Relaxed structures: amorphous Ge11Si6Te55Se28

A learned potential made each cell by melting and quenching, and DFT then relaxed it at 0 K.

A cell of the glass, with its volume free (11 Ge, 28 Se, 6 Si and 55 Te atoms), relaxed in r2SCAN+rVV10:
100
Lattice="15.015 0 0 0 15.015 0 0 0 15.015" pbc="T T T"
Te 7.489 1.579 0.126
Te 11.992 12.315 0.171
Te 6.883 11.497 0.414
Te 8.603 9.454 0.52
Se 14.274 3.006 1.025
Se 4.035 8.157 1.133
Ge 13.285 0.821 1.193
Se 0.625 7.286 1.246
Te 11.941 6.103 1.316
Te 8.097 5.166 1.677
Te 12.176 8.813 2.023
Se 4.252 14.182 1.959
Si 2.953 1.056 2.128
Se 11.147 1.111 2.254
Te 14.706 13.985 2.287
Te 2.31 4.534 2.388
Se 4.224 2.825 2.824
Ge 2.287 8.166 2.764
Te 11.153 11.944 2.782
Te 5.891 5.923 3.293
Te 2.122 10.654 3.398
Te 8.464 9.308 3.617
Te 6.276 10.985 3.691
Te 1.057 0.803 3.792
Te 12.804 5.237 3.837
Ge 11.349 14.342 3.858
Te 13.776 8.212 4.426
Se 7.431 2.521 4.529
Te 10.163 5.998 4.642
Te 2.689 6.25 4.563
Te 14.652 10.857 4.772
Se 9.272 14.156 5.032
Te 7.291 7.149 5.298
Se 13.107 14.546 5.487
Se 4.432 0.317 5.646
Si 8.892 1.259 5.765
Se 10.745 2.519 5.972
Te 14.596 3.392 6.292
Ge 6.021 1.943 6.363
Te 6.085 10.23 6.441
Te 9.351 10.409 6.799
Te 14.126 6.149 6.946
Ge 12.034 0.887 7.145
Te 12.155 10.937 7.111
Te 2.137 9.521 7.178
Se 2.364 3.083 7.289
Ge 2.893 0.767 7.414
Te 10.895 6.077 7.376
Te 1.137 13.883 7.583
Se 7.689 0.869 7.675
Te 5.042 3.882 7.823
Te 5.377 12.602 7.78
Te 3.606 7.274 7.88
Te 13.165 8.72 8.458
Te 8.469 6.889 8.596
Se 10.809 14.515 8.641
Te 13.64 2.235 8.677
Te 7.787 4.272 8.995
Te 0.455 10.059 9.285
Te 9.054 11.534 9.398
Se 4.001 0.284 9.502
Te 1.088 6.039 9.758
Te 6.393 11.137 9.887
Si 2.199 13.925 9.892
Se 12.086 5.492 10.393
Te 4.836 7.671 10.439
Se 2.715 11.873 10.774
Te 11.83 0.277 10.855
Te 7.779 14.909 11.026
Se 11.178 9.212 11.288
Ge 14.236 5.422 11.467
Se 0.875 14.783 11.555
Ge 2.632 6.94 11.685
Te 9.812 2.002 11.843
Te 4.967 2.875 11.921
Si 11.717 7.142 11.962
Se 14.838 3.227 12.207
Te 7.2 4.532 12.165
Te 8.676 8.976 12.339
Se 14.022 11.434 12.336
Ge 1.046 12.563 12.436
Te 8.695 12.913 12.719
Ge 6.254 0.88 12.969
Se 1.87 8.839 12.962
Se 4.85 13.956 12.996
Se 13.673 7.009 13.151
Te 9.691 6.514 13.357
Te 5.975 7.881 13.367
Se 2.764 5.511 13.631
Te 5.011 10.403 13.588
Se 13.207 0.451 13.831
Si 13.428 2.737 13.907
Te 11.106 3.683 13.985
Se 1.9 12.337 14.639
Si 2.351 7.467 14.744
Te 13.707 10.07 14.747
Ge 3.328 14.232 14.773
Te 9.554 14.435 14.841
Te 6.142 4.298 14.906
Se 2.233 1.304 14.964

A cell of the glass, with its volume free (11 Ge, 28 Se, 6 Si and 55 Te atoms), relaxed in r2SCAN+rVV10:
100
Lattice="15.0381 0 0 0 15.0381 0 0 0 15.0381" pbc="T T T"
Te 8.807 12.051 0.124
Te 5.912 0.357 0.162
Te 7.879 3.865 0.337
Se 13.696 11.403 0.326
Te 5.287 4.66 0.391
Se 2.032 5.754 0.504
Te 5.1 11.392 0.508
Se 12.006 14.588 0.486
Si 0.705 7.566 0.669
Te 14.194 2.629 0.917
Te 2.823 12.832 0.959
Te 7.47 8.21 1.056
Te 11.63 3.677 1.313
Se 13.922 6.811 1.732
Te 2.3 2.013 1.825
Si 13.04 13.006 1.805
Te 4.816 8.862 1.877
Te 9.713 10.158 1.999
Te 8.407 13.966 2.041
Te 1.662 9.506 2.114
Ge 0.482 4.923 2.338
Te 4.021 14.853 2.603
Se 14.847 13.949 2.837
Te 8.264 2.997 3.025
Ge 14.016 1.13 3.134
Te 5.079 5.98 3.519
Te 11.715 11.802 3.543
Te 6.252 12.841 3.458
Te 9.528 5.918 3.721
Te 11.449 1.095 3.882
Te 5.837 2.154 3.985
Te 11.192 8.145 4.297
Te 1.091 2.048 4.38
Ge 1.664 8.429 4.502
Se 13.131 4.946 4.606
Te 3.165 11.888 4.782
Te 2.097 5.898 5.037
Te 6.548 7.604 5.221
Se 14.532 8.732 5.45
Te 6.703 14.873 5.451
Te 11.347 14.008 5.604
Ge 14.663 6.4 5.842
Te 9.509 9.712 5.776
Se 3.283 9.586 5.855
Te 8.438 5.795 6.239
Se 14.592 12.766 6.523
Si 12.925 4.144 6.72
Te 2.828 0.424 6.755
Ge 1.836 13.041 6.767
Se 13.974 2.101 6.902
Te 4.843 3.851 7.08
Se 10.861 3.567 7.502
Te 5.655 8.449 7.879
Te 6.168 12.81 7.897
Se 13.81 5.826 7.977
Te 6.483 1.888 8.125
Te 10.387 9.044 8.292
Se 11.204 14.97 8.322
Si 12.222 1.897 8.359
Ge 4.705 14.96 8.499
Te 14.291 11.06 8.744
Te 11.545 11.485 8.741
Se 2.586 11.968 8.79
Se 1.439 3.189 8.973
Te 2.659 6.918 9.245
Ge 4.721 5.253 9.334
Te 6.978 6.616 9.453
Te 8.357 13.406 9.566
Se 14.954 14.757 9.761
Se 14.343 8.668 10.171
Si 0.12 1.914 10.337
Ge 1.973 13.687 10.347
Se 12.954 2.593 10.437
Se 3.838 0.09 10.722
Te 4.096 9.649 10.946
Si 2.198 3.897 10.992
Se 10.137 5.221 11.027
Se 4.486 3.745 11.17
Te 7.986 11.241 11.302
Te 7.784 1.66 11.428
Se 1.677 6.068 11.457
Te 10.643 14.704 11.624
Te 7.905 4.421 11.97
Te 5.398 11.841 11.955
Se 11.943 12.58 12.086
Ge 13.773 8.044 12.347
Se 1.061 2.471 12.374
Se 13.64 5.638 12.479
Te 1.431 12.336 12.517
Te 11.381 9.019 12.824
Te 4.602 7.648 12.887
Ge 11.367 5.336 13.076
Te 7.274 8.015 13.271
Se 0.296 14.36 13.601
Te 8.698 0.323 13.713
Se 0.562 8.794 13.786
Ge 13.243 13.279 13.948
Se 10.965 3.147 13.958
Te 4.225 2.211 14.204
Te 10.652 7.21 14.739

A cell of the glass, with its volume free (11 Ge, 28 Se, 6 Si and 55 Te atoms), relaxed in r2SCAN+rVV10:
100
Lattice="15.0204 0 0 0 15.0204 0 0 0 15.0204" pbc="T T T"
Ge 14.135 10.146 0.172
Se 4.276 8.379 0.332
Se 3.637 11.843 0.489
Te 11.608 1.796 0.88
Se 12.082 11.011 1.043
Te 5.517 2.935 1.121
Se 2.609 0.234 1.199
Te 1.954 4.303 1.238
Se 7.063 10.473 1.5
Ge 7.057 0.898 1.625
Si 4.794 10.201 1.619
Te 11.565 4.424 1.854
Se 0.769 9.947 1.873
Se 14.271 13.527 1.854
Se 9.584 13.268 1.973
Ge 8.957 4.256 2.161
Ge 2.579 2.192 2.629
Se 5.767 14.161 2.618
Se 5.975 6.727 2.677
Ge 7.444 12.48 2.749
Si 1.092 14.54 2.741
Te 12.811 7.398 2.947
Si 0.121 11.783 3.067
Te 8.982 1.77 3.155
Ge 12.211 9.926 3.165
Te 0.564 4.907 3.539
Te 8.307 6.271 3.747
Se 4.06 10.039 3.779
Se 0.639 1.453 3.868
Se 9.996 9.972 3.964
Se 1.834 12.849 4.129
Te 4.668 2.618 4.182
Te 1.468 7.376 4.183
Ge 5.126 7.997 4.514
Se 13.772 10.944 4.701
Te 7.28 12.017 5.339
Se 3.422 6.895 5.808
Te 12.848 7.25 5.751
Ge 9.794 11.466 5.824
Te 11.144 13.701 5.75
Te 10.165 3.902 6.185
Te 7.006 8.588 6.239
Se 13.252 3.926 6.349
Te 3.844 1.167 6.382
Te 13.263 1.384 6.649
Te 7.662 0.657 6.7
Te 10.325 6.786 6.71
Te 7.402 3.539 6.808
Te 1.774 2.775 7.163
Te 13.325 12.833 7.406
Te 1.976 9.761 7.504
Te 6.303 6.345 7.748
Te 10.592 9.909 7.857
Te 10.778 1.08 8.186
Se 2.146 13.702 8.177
Te 3.086 4.52 8.841
Te 0.507 6.718 8.849
Te 13.825 4.558 8.895
Te 4.235 9.409 8.959
Te 0.832 11.737 9.128
Ge 6.757 14.933 9.062
Te 13.623 8.761 9.346
Te 5.915 12.466 9.296
Te 10.545 3.484 9.52
Te 8.47 9.422 9.684
Se 4.79 1.018 9.894
Ge 3.782 13.852 9.936
Te 12.974 14.072 9.906
Te 14.926 1.082 10.187
Se 9.724 13.065 10.203
Te 6.634 3.589 10.342
Te 8.023 6.004 10.302
Te 8.707 0.347 10.786
Te 11.868 6.997 10.786
Te 3.597 7.521 10.909
Te 1.632 3.939 11.165
Ge 10.329 8.987 11.564
Se 11.837 10.81 11.924
Se 10.622 2.941 12.012
Te 6.227 8.292 12.029
Se 2.762 13.305 11.992
Si 10.282 12.415 12.328
Te 0.855 0.117 12.56
Te 5.229 4.579 12.583
Te 1.58 9.646 12.576
Se 5.379 10.663 12.59
Te 13.439 4.346 12.819
Te 9.735 5.533 12.772
Te 3.319 2.573 12.92
Te 0.255 6.373 13.435
Se 0.01 11.526 13.512
Se 8.481 11.827 13.569
Te 9 8.283 13.667
Se 11.151 14.078 13.656
Si 3.665 10.125 13.985
Se 7.652 0.293 14.422
Te 14.042 2.26 14.578
Te 13.178 7.836 14.562
Si 9.158 13.658 14.765
Te 7.615 4.319 14.876

A cell of the glass, with its volume free (11 Ge, 28 Se, 6 Si and 55 Te atoms), relaxed in r2SCAN+rVV10:
100
Lattice="14.9739 0 0 0 14.9739 0 0 0 14.9739" pbc="T T T"
Te 2.596 3.281 0.307
Te 13.602 13.75 0.566
Te 2.539 0.578 0.779
Ge 0.322 8.151 0.804
Se 0.754 12.474 0.792
Te 8.608 7.333 1.044
Te 4.636 9.346 1.196
Te 10.77 2.076 1.265
Si 0.352 3.739 1.415
Te 7.371 4.155 1.586
Se 13.696 6.988 2.123
Te 6.397 13.204 2.166
Te 6.298 1.723 2.298
Te 9.401 0.075 2.521
Te 5.289 5.92 2.549
Te 8.267 11.205 2.508
Te 14.721 1.596 2.604
Te 1.624 9.503 2.636
Te 12.524 10.35 2.689
Ge 0.362 5.54 3.134
Te 11.751 13.094 3.172
Se 4.191 12.445 3.263
Te 12.246 3.081 3.452
Te 10.227 5.18 3.688
Te 3.991 3.893 3.913
Te 2.448 7.062 3.877
Te 1.244 13.763 4.066
Te 7.517 1.617 4.748
Te 10.845 9.358 4.703
Te 6.545 9.577 4.655
Te 9.552 12.237 4.843
Te 3.116 0.454 5.219
Se 14.258 4.807 5.151
Te 11.861 6.687 5.299
Ge 5.079 11.628 5.354
Te 1.007 2.523 5.458
Te 5.36 3.051 6.141
Te 7.797 6.717 6.142
Te 14.357 14.186 6.153
Te 14.581 11.127 6.276
Te 10.835 0.956 6.407
Se 14.497 8.455 6.533
Se 3.372 10.656 6.736
Te 5.423 8.068 6.766
Te 6.049 13.26 7.166
Te 12.733 2.49 7.641
Te 8.643 3.801 7.712
Se 2.813 5.283 7.688
Te 1.414 14.533 8.025
Te 1.908 2.866 8.124
Se 8.267 10.168 8.149
Se 11.341 11.923 8.135
Ge 8.763 7.822 8.335
Ge 4.562 11.635 8.614
Si 13.581 11.578 8.555
Te 9.604 14.749 8.571
Si 14.949 8.328 8.713
Se 11.106 8.155 8.79
Te 10.958 4.236 9.027
Si 10.279 10.24 9.213
Ge 8.151 1.816 9.326
Te 5.786 5.608 9.277
Se 2.205 8.438 9.268
Se 14.443 6.196 9.402
Si 1.759 6.216 9.46
Te 14.185 13.812 9.624
Se 5.765 1.439 9.696
Se 13.893 9.878 10.052
Se 5.444 9.975 10.122
Se 3.205 12.757 10.247
Te 8.059 6.657 10.57
Se 7.681 13.272 10.72
Te 14.638 2.454 11.09
Se 2.248 5.173 11.424
Ge 4.579 5.568 11.547
Se 10.134 10.44 11.511
Te 2.249 1.448 11.609
Se 8.749 2.382 11.584
Se 11.379 14.058 11.634
Ge 4.084 11.102 11.712
Ge 6.42 2.105 11.879
Si 9.585 12.649 11.896
Te 11.072 6.931 12.656
Se 2.262 9.92 12.734
Se 5.303 7.458 12.846
Ge 6.832 13.477 12.936
Se 5.482 3.944 13.048
Te 12.627 12.396 13.218
Te 1.593 14.427 13.331
Te 13.276 2.177 13.419
Se 5.798 0.546 13.562
Se 5.15 11.947 13.666
Te 8.982 5.575 13.939
Te 13.946 9.449 13.977
Ge 3.458 8.326 14.059
Se 8.861 12.885 14.053
Se 1.814 6.681 14.626
Te 13.518 4.58 14.79
Te 11.437 8.654 14.89
Te 7.155 9.474 14.886

A cell of the glass, with its volume free (11 Ge, 28 Se, 6 Si and 55 Te atoms), relaxed in r2SCAN+rVV10:
100
Lattice="15.0421 0 0 0 15.0421 0 0 0 15.0421" pbc="T T T"
Se 14.618 6.099 0.119
Te 9.549 11.857 0.162
Te 4.71 2.368 0.269
Ge 10.715 8.267 0.311
Te 3.523 13.43 0.294
Se 1.067 9.246 0.8
Te 14.408 0.995 1.115
Te 4.925 10.158 1.063
Te 13.077 13.588 1.104
Te 6.275 13.746 1.126
Se 2.349 3.683 1.225
Si 3.165 8.337 1.152
Se 12.279 9.6 1.52
Se 10.613 6.378 1.79
Se 6.065 4.744 1.869
Te 10.231 1.733 1.994
Ge 3.752 4.947 2.568
Te 1.186 12.42 2.727
Te 12.81 2.313 2.949
Te 9.083 12.233 2.888
Te 7.793 8.044 2.956
Se 3.231 7.223 3.134
Ge 11.986 7.847 3.103
Se 6.71 0.608 3.217
Se 14.103 6.926 3.516
Te 6.118 10.096 3.745
Te 11.49 13.425 3.898
Se 2.815 0.768 4.073
Ge 6.299 4.451 4.241
Te 14.52 10.962 4.373
Si 2.267 13.671 4.679
Ge 5 0.074 4.78
Se 4.019 4.119 4.801
Se 0.28 3.931 5.041
Te 11.17 4.408 5.028
Se 10.683 8.534 4.973
Te 7.744 2.415 5.098
Se 4.386 12.795 5.08
Te 14.047 0.132 5.196
Te 7.674 6.433 5.161
Ge 13.558 5.508 5.331
Te 1.224 9.311 5.663
Te 9.759 14.41 5.927
Te 4.717 9.098 6.526
Te 8.729 11.689 6.62
Te 0.842 13.627 6.795
Ge 12.019 8.502 6.939
Te 6.121 0.837 7.018
Te 12.064 0.909 7.02
Se 12.764 10.725 7.119
Ge 0.768 3.691 7.374
Se 13.612 6.736 7.359
Te 7.397 9.067 7.404
Te 10.262 4.762 7.592
Se 2.74 2.37 7.696
Se 1.778 5.794 7.977
Te 1.581 10.769 8.106
Se 5.552 4.885 8.285
Te 4.878 13.376 8.283
Te 9.456 2.247 8.528
Si 3.358 4.333 8.691
Ge 7.408 12.426 8.72
Te 13.876 2.894 8.899
Te 10.439 7.987 8.947
Te 3.323 8.786 8.967
Te 13.376 10.673 9.638
Te 11.605 14.198 9.87
Te 0.456 0.379 10.044
Te 6.955 10.238 10.05
Te 10.659 10.375 10.349
Te 8.307 14.361 10.298
Si 5.591 4.671 10.562
Te 11.108 1.789 10.791
Te 1.913 12.871 10.868
Te 5.407 14.405 10.878
Se 3.413 4.266 11
Te 14.274 5.987 11.014
Se 10.06 4.94 11.064
Se 6.891 3.003 11.465
Se 6.56 6.496 11.54
Te 0.363 8.363 12.001
Si 8.033 4.852 12.131
Te 11.294 12.919 12.423
Te 14.331 0.766 12.477
Te 6.233 11.934 12.481
Te 13.401 11.008 12.81
Te 4.499 9.987 13.017
Se 11.551 7.614 13.22
Ge 14.216 4.703 13.294
Ge 10.762 5.398 13.31
Te 0.91 12.105 13.282
Te 0.913 2.783 13.457
Te 3.405 0.564 13.664
Se 12.179 3.651 13.973
Se 8.636 4.992 14.325
Se 3.303 6.977 14.34
Si 1.061 7.56 14.306
Te 7.15 0.716 14.548
Se 8.653 9.411 15.015
Te 10.88 14.976 15.003

A cell of the glass, with its volume free (11 Ge, 28 Se, 6 Si and 55 Te atoms), relaxed in r2SCAN+rVV10:
100
Lattice="15.1431 0 0 0 15.1431 0 0 0 15.1431" pbc="T T T"
Te 2.679 7.553 0.024
Se 9.83 8.719 0.459
Te 3.446 13.178 0.477
Ge 7.488 9.017 0.58
Te 13.109 2.095 0.73
Te 0.23 10.77 0.661
Te 14.612 13.434 0.654
Ge 14.8 4.093 0.879
Se 9.858 4.905 0.912
Se 13.735 6.221 1.004
Te 8.753 0.251 1.293
Te 4.491 3.92 1.27
Te 4.634 10.835 1.374
Te 5.883 0.334 1.691
Te 6.398 6.918 1.727
Te 10.437 13.161 1.764
Te 3.025 1.658 1.961
Se 7.142 10.946 1.99
Si 8.505 5.772 2.587
Se 2.957 7.474 2.578
Te 13.042 11.16 2.803
Se 0.815 4.104 2.954
Te 11.843 2.539 3.121
Ge 14.746 6.147 3.161
Se 7.795 3.717 3.332
Se 0.901 8.14 3.484
Se 9.713 7.202 3.933
Te 13.088 0.175 4.04
Te 3.413 10.964 4.067
Te 1.15 14.751 4.068
Te 9.284 0.165 4.364
Te 3.753 13.611 4.503
Te 4.615 2.07 4.699
Te 14.823 12.477 4.728
Se 13.017 6.086 4.771
Te 9.186 11.166 5.133
Te 3.434 4.573 5.34
Te 12.676 9.882 5.262
Te 7.507 13.364 5.257
Si 7.602 3.956 5.641
Se 6.627 6.023 5.97
Ge 8.946 6.517 6.108
Te 6.353 9.786 6.148
Te 11.436 12.219 6.394
Se 6.509 2.238 6.591
Se 9.672 4.273 6.566
Te 12.844 0.659 6.726
Si 14.095 5.864 6.757
Se 0.736 7.32 6.893
Te 4.11 8.244 6.868
Se 14.91 3.736 7.032
Te 2.246 10.349 6.962
Te 10.169 15.025 7.148
Se 0.172 12.753 7.617
Se 2.584 0.527 7.653
Se 9.637 7.973 7.846
Te 3.673 4.617 8.04
Se 12.428 6.291 8.204
Te 4.007 12.043 8.248
Ge 7.643 9.229 8.341
Si 2.027 13.619 8.548
Ge 1.202 4.303 8.86
Te 12.954 8.889 8.99
Ge 0.177 7.845 9.153
Te 7.135 13.343 9.383
Te 8.923 11.241 9.478
Si 2.722 1.088 9.851
Te 13.494 0.569 10.089
Se 4.919 1.696 10.092
Te 12.224 2.946 10.076
Te 6.04 8.078 10.053
Se 1.699 9.403 10.145
Te 14.006 11.58 10.052
Se 1.123 2.56 10.517
Se 0.349 5.867 10.458
Te 11.325 13.872 10.571
Te 1.849 14.154 11.01
Te 9.392 0.593 11.317
Te 5.519 12.721 11.539
Te 10.154 9.071 11.65
Ge 7.68 8.225 12.089
Te 4.039 5.023 12.245
Ge 4.821 2.554 12.309
Te 0.744 8.78 12.423
Te 11.504 6.758 12.513
Te 13.699 10.734 12.659
Te 12.557 3.285 12.82
Se 7.726 6.144 13.218
Se 6.958 2.287 13.329
Te 12.93 13.603 13.51
Se 3.698 0.903 13.62
Te 10.614 1.384 13.628
Se 6.549 9.691 13.636
Te 6.974 13.418 13.742
Te 2.302 11.307 13.87
Se 0.949 3.79 14.065
Si 5.867 0.488 14.286
Ge 9.733 6.62 14.401
Te 10.828 11.995 14.457
Ge 2.94 4.985 14.635
